Relaxed structures: Cmcm ScSi(111) on P63/mmc Mg(10-10)

4 cells of ScSi(111) on 7 of Mg(10-10), with [1-10] along [1-211]; the film is strained by +2.6% and +1.1% in the plane and −0.3% along its normal. The learned potential PET-MAD placed the film on the substrate, for up to three pairs of terminations. DFT then relaxed up to 6 Å on each side of the interface, with the rest of the substrate held and the rest of the film rigid, and the same atoms of each slab alone.

The interface (70 Mg, 40 Sc and 40 Si atoms), relaxed in r2SCAN+rVV10:
150
Lattice="-9.4253 5.2365 0 -3.1418 -10.473 0 0 0 38.4" pbc="T T F"
Mg -9.429 -6.548 6.827
Mg -6.287 -6.548 6.827
Mg -3.146 -6.548 6.827
Mg -9.429 -1.312 6.827
Mg -6.287 -1.312 6.827
Mg -3.146 -1.312 6.827
Mg -9.429 3.925 6.827
Mg -4.717 -9.166 7.59
Mg -11 -3.93 7.59
Mg -7.858 -3.93 7.59
Mg -4.717 -3.93 7.59
Mg -1.575 -3.93 7.59
Mg -7.858 1.307 7.59
Mg -4.717 1.307 7.59
Mg -7.857 -6.546 9.517
Mg -4.716 -6.546 9.517
Mg -10.999 -1.31 9.517
Mg -7.857 -1.31 9.517
Mg -4.716 -1.31 9.517
Mg -1.574 -1.31 9.517
Mg -7.857 3.927 9.517
Mg -3.144 -9.163 10.369
Mg -9.427 -3.927 10.369
Mg -6.285 -3.927 10.369
Mg -3.144 -3.927 10.369
Mg -9.427 1.31 10.369
Mg -6.285 1.31 10.369
Mg -3.144 1.31 10.369
Mg -9.425 -6.546 12.223
Mg -6.284 -6.546 12.223
Mg -3.142 -6.546 12.223
Mg -9.425 -1.309 12.223
Mg -6.284 -1.309 12.223
Mg -3.142 -1.309 12.223
Mg -9.425 3.927 12.223
Mg -4.713 -9.164 13.13
Mg -10.996 -3.927 13.13
Mg -7.854 -3.927 13.13
Mg -4.713 -3.927 13.13
Mg -1.571 -3.927 13.13
Mg -7.854 1.309 13.13
Mg -4.713 1.309 13.13
Mg -7.806 -6.511 14.982
Mg -7.872 -1.288 15.046
Mg -4.741 -1.279 14.983
Mg -1.596 -1.236 15.045
Mg -7.861 3.931 14.972
Mg -10.993 -1.34 15.091
Mg -4.676 -6.528 15.244
Mg -3.085 -3.877 15.729
Mg -6.303 1.312 15.704
Mg -9.401 -3.964 15.838
Mg -6.271 -3.84 15.777
Mg -9.484 1.34 15.755
Mg -3.194 1.348 15.753
Mg -3.079 -9.222 15.878
Mg -9.368 -6.764 17.635
Mg -3.32 -1.501 17.785
Mg -9.477 3.828 17.843
Mg -9.312 -1.553 17.926
Mg -2.972 -7.016 18.129
Mg -4.576 -4.321 18.19
Mg -7.915 1.256 18.197
Mg -6.141 -6.89 18.303
Mg -1.753 0.97 18.251
Mg -4.848 1.165 18.3
Mg -7.689 -4.347 18.367
Mg -6.342 -1.52 18.422
Mg -10.731 -4.374 18.616
Mg -1.593 -4.05 18.614
Si -1.787 -0.986 20.233
Si -10.566 -2.215 20.345
Si -5.884 -4.851 20.43
Si -6.514 1.609 20.425
Sc -8.213 -6.485 20.646
Sc -3.444 -9.043 20.742
Sc -4.208 -2.527 20.662
Sc -8.931 0.016 20.71
Sc -3.083 -5.589 21.102
Sc -3.739 0.888 21.14
Sc -8.475 3.51 21.057
Si -5.443 -7.159 21.208
Si -1.445 -3.265 21.242
Sc -7.782 -2.966 21.162
Si -10.12 -4.535 21.271
Si -6.171 -0.645 21.251
Si -7.108 -7.259 23.009
Si -11.826 -4.649 23.033
Si -3.184 -3.331 23.011
Si -7.884 -0.726 23.042
Sc -10.283 -2.269 23.128
Sc -1.617 -0.968 23.088
Sc -5.564 -4.884 23.155
Sc -6.332 1.647 23.151
Sc -4.317 -7.936 23.704
Sc -9.022 -5.328 23.715
Sc -5.079 -1.395 23.71
Sc -9.794 1.224 23.706
Si -8.23 3.56 23.848
Si -2.738 -5.589 23.854
Si -7.448 -2.974 23.877
Si -3.509 0.948 23.863
Si -4.461 -5.648 25.58
Si -9.173 -3.029 25.58
Si -0.533 -1.72 25.58
Si -5.246 0.898 25.58
Sc -6.817 -7.2 25.734
Sc -11.53 -4.582 25.734
Sc -2.89 -3.273 25.734
Sc -7.603 -0.654 25.734
Sc -6.367 -3.724 26.302
Sc -11.08 -1.106 26.302
Sc -2.44 0.203 26.302
Sc -7.153 2.822 26.302
Si -4.011 -7.895 26.456
Si -8.724 -5.277 26.456
Si -4.797 -1.349 26.456
Si -9.509 1.269 26.456
Si -5.728 -7.941 28.157
Si -10.44 -5.323 28.157
Si -1.8 -4.014 28.157
Si -6.513 -1.395 28.157
Sc -4.173 -5.569 28.323
Sc -8.886 -2.951 28.323
Sc -4.958 0.976 28.323
Sc -9.671 3.595 28.323
Sc -2.898 -8.642 28.875
Sc -7.611 -6.023 28.875
Sc -3.684 -2.096 28.875
Sc -8.396 0.522 28.875
Si -6.091 -3.635 29.009
Si -10.804 -1.017 29.009
Si -2.164 0.292 29.009
Si -6.877 2.91 29.009
Sc -5.434 -7.831 30.869
Si -3.018 -6.351 30.856
Sc -10.146 -5.213 30.869
Sc -1.506 -3.904 30.869
Si -7.73 -3.733 30.856
Sc -6.219 -1.285 30.869
Si -3.803 0.194 30.856
Si -8.516 2.813 30.856
Sc -5.022 -4.403 31.354
Sc -9.734 -1.784 31.354
Sc -1.095 -0.475 31.354
Sc -5.807 2.143 31.354
Si -2.723 -8.629 31.651
Si -7.436 -6.01 31.651
Si -3.509 -2.083 31.651
Si -8.221 0.535 31.651

The strained slab of Cmcm ScSi(111) alone (40 Sc and 40 Si atoms), relaxed in r2SCAN+rVV10:
80
Lattice="-9.4253 5.2365 0 -3.1418 -10.473 0 0 0 25.6" pbc="T T F"
Si -5.736 -4.891 7.159
Si -10.448 -2.273 7.159
Si -1.809 -0.964 7.159
Si -6.521 1.654 7.159
Sc -3.432 -9.103 7.451
Sc -8.145 -6.485 7.452
Sc -4.218 -2.558 7.451
Sc -8.931 0.061 7.451
Si -5.438 -7.16 7.927
Sc -3.015 -5.666 7.938
Si -10.151 -4.542 7.927
Si -1.511 -3.233 7.927
Sc -7.728 -3.048 7.938
Si -6.224 -0.615 7.927
Sc -3.801 0.88 7.938
Sc -8.513 3.498 7.938
Si -7.091 -7.243 9.802
Si -11.804 -4.625 9.802
Si -3.164 -3.316 9.802
Si -7.877 -0.698 9.802
Sc -5.553 -4.867 9.923
Sc -10.265 -2.249 9.923
Sc -1.625 -0.94 9.923
Sc -6.338 1.679 9.923
Sc -4.301 -7.92 10.482
Sc -9.013 -5.302 10.482
Sc -5.086 -1.374 10.482
Sc -9.799 1.244 10.482
Si -2.728 -5.569 10.646
Si -7.441 -2.951 10.646
Si -3.514 0.976 10.646
Si -8.227 3.594 10.646
Si -4.449 -5.62 12.364
Si -9.162 -3.002 12.364
Si -0.522 -1.693 12.364
Si -5.234 0.925 12.364
Sc -6.805 -7.173 12.518
Sc -11.518 -4.554 12.518
Sc -2.878 -3.245 12.518
Sc -7.591 -0.627 12.518
Sc -6.356 -3.697 13.086
Sc -11.068 -1.079 13.086
Sc -2.428 0.231 13.086
Sc -7.141 2.849 13.086
Si -4 -7.868 13.24
Si -8.712 -5.25 13.24
Si -4.785 -1.322 13.24
Si -9.498 1.296 13.24
Si -5.716 -7.914 14.94
Si -10.428 -5.296 14.94
Si -1.789 -3.986 14.94
Si -6.501 -1.368 14.94
Sc -4.161 -5.542 15.107
Sc -8.874 -2.924 15.107
Sc -4.947 1.004 15.107
Sc -9.659 3.622 15.107
Sc -2.887 -8.614 15.658
Sc -7.599 -5.996 15.658
Sc -3.672 -2.069 15.658
Sc -8.385 0.549 15.658
Si -6.08 -3.608 15.793
Si -10.792 -0.99 15.793
Si -2.152 0.319 15.793
Si -6.865 2.938 15.793
Si -3.006 -6.324 17.639
Si -7.718 -3.706 17.639
Si -3.791 0.222 17.639
Si -8.504 2.84 17.639
Sc -5.422 -7.804 17.653
Sc -10.134 -5.185 17.653
Sc -1.495 -3.876 17.653
Sc -6.207 -1.258 17.653
Sc -5.01 -4.375 18.137
Sc -9.723 -1.757 18.137
Sc -1.083 -0.448 18.137
Sc -5.795 2.17 18.137
Si -2.712 -8.601 18.434
Si -7.424 -5.983 18.434
Si -3.497 -2.056 18.434
Si -8.21 0.562 18.434
